Relaxed crystal structures

CuW2N3 (P-6m2), relaxed in r2SCAN:
{"group": "P-6m2", "cell": {"a": 2.881, "c": 8.987}, "sites": [["Cu", "1b", 0, 0, 0.5], ["W", "2h", "1/3", "2/3", 0.1578], ["N", "1a", 0, 0, 0], ["N", "2g", 0, 0, 0.2927]]}

NaW2N3 (P63/mmc), relaxed in r2SCAN:
{"group": "P6_3/mmc", "cell": {"a": 2.895, "c": 17.403}, "sites": [["Na", "2a", 0, 0, 0], ["W", "4f", "1/3", "2/3", 0.6683], ["N", "2c", "1/3", "2/3", 0.25], ["N", "4f", "1/3", "2/3", 0.0984]]}

NaW2N3 (R-3m), relaxed in r2SCAN:
{"group": "R-3m", "cell": {"a": 2.892, "c": 26.075}, "sites": [["Na", "3b", 0, 0, 0.5], ["W", "6c", 0, 0, 0.2788], ["N", "3a", 0, 0, 0], ["N", "6c", 0, 0, 0.1011]]}

Li2WN2 (P63/mmc), relaxed in r2SCAN:
{"group": "P6_3/mmc", "cell": {"a": 2.957, "c": 11.504}, "sites": [["Li", "4f", "1/3", "2/3", 0.9352], ["W", "2b", 0, 0, 0.25], ["N", "4f", "1/3", "2/3", 0.1375]]}

Li2WN2 (R3m), relaxed in r2SCAN:
{"group": "R3m", "cell": {"a": 2.92, "c": 24.389}, "sites": [["Li", "3a", 0, 0, 0.2125], ["Li", "3a", 0, 0, 0.3969], ["W", "3a", 0, 0, 0.6381], ["N", "3a", 0, 0, 0.0233], ["N", "3a", 0, 0, 0.9194]]}

Li8ZrW6N12 (P-31m), relaxed in r2SCAN:
{"group": "P-31m", "cell": {"a": 5.066, "c": 11.308}, "sites": [["Zr", "1a", 0, 0, 0], ["Li", "2c", "1/3", "2/3", 0], ["W", "2e", 0, 0, 0.2464], ["W", "4h", "1/3", "2/3", 0.241], ["N", "6k", 0.3299, 0, 0.1285], ["N", "6k", 0.3352, 0, 0.3578], ["Li", "6k", 0.6655, 0, 0.4325]]}

Li8ZrW6N12 (C2/m), relaxed in r2SCAN:
{"group": "C2/m", "cell": {"a": 5.08, "b": 8.799, "c": 11.239, "beta": 98.67}, "sites": [["Zr", "2a", 0, 0, 0], ["Li", "4g", 0, 0.3334, 0], ["N", "4i", 0.707, 0, 0.1236], ["N", "8j", 0.7083, 0.3329, 0.1236], ["W", "4i", 0.4143, 0, 0.2384], ["W", "8j", 0.412, 0.3326, 0.2384], ["N", "4i", 0.7857, 0, 0.3556], ["N", "8j", 0.785, 0.3336, 0.3557], ["Li", "4i", 0.1434, 0, 0.431], ["Li", "8j", 0.144, 0.3333, 0.4316]]}

Li8ZrW6N12 (C2/m), relaxed in r2SCAN:
{"group": "C2/m", "cell": {"a": 15.215, "b": 2.952, "c": 11.232, "beta": 98.4}, "sites": [["Zr", "2a", 0, 0, 0], ["Li", "4i", 0.3179, 0, -0.002], ["N", "4i", 0.2373, 0, 0.127], ["N", "4i", 0.5715, 0, 0.1228], ["N", "4i", 0.9031, 0, 0.125], ["W", "4i", 0.1398, 0, 0.238], ["W", "4i", 0.4712, 0, 0.2409], ["W", "4i", 0.8048, 0, 0.2374], ["N", "4i", 0.2617, 0, 0.3555], ["N", "4i", 0.596, 0, 0.3557], ["N", "4i", 0.9288, 0, 0.3569], ["Li", "4i", 0.0491, 0, 0.4321], ["Li", "4i", 0.3807, 0, 0.4313], ["Li", "4i", 0.7153, 0, 0.4314]]}
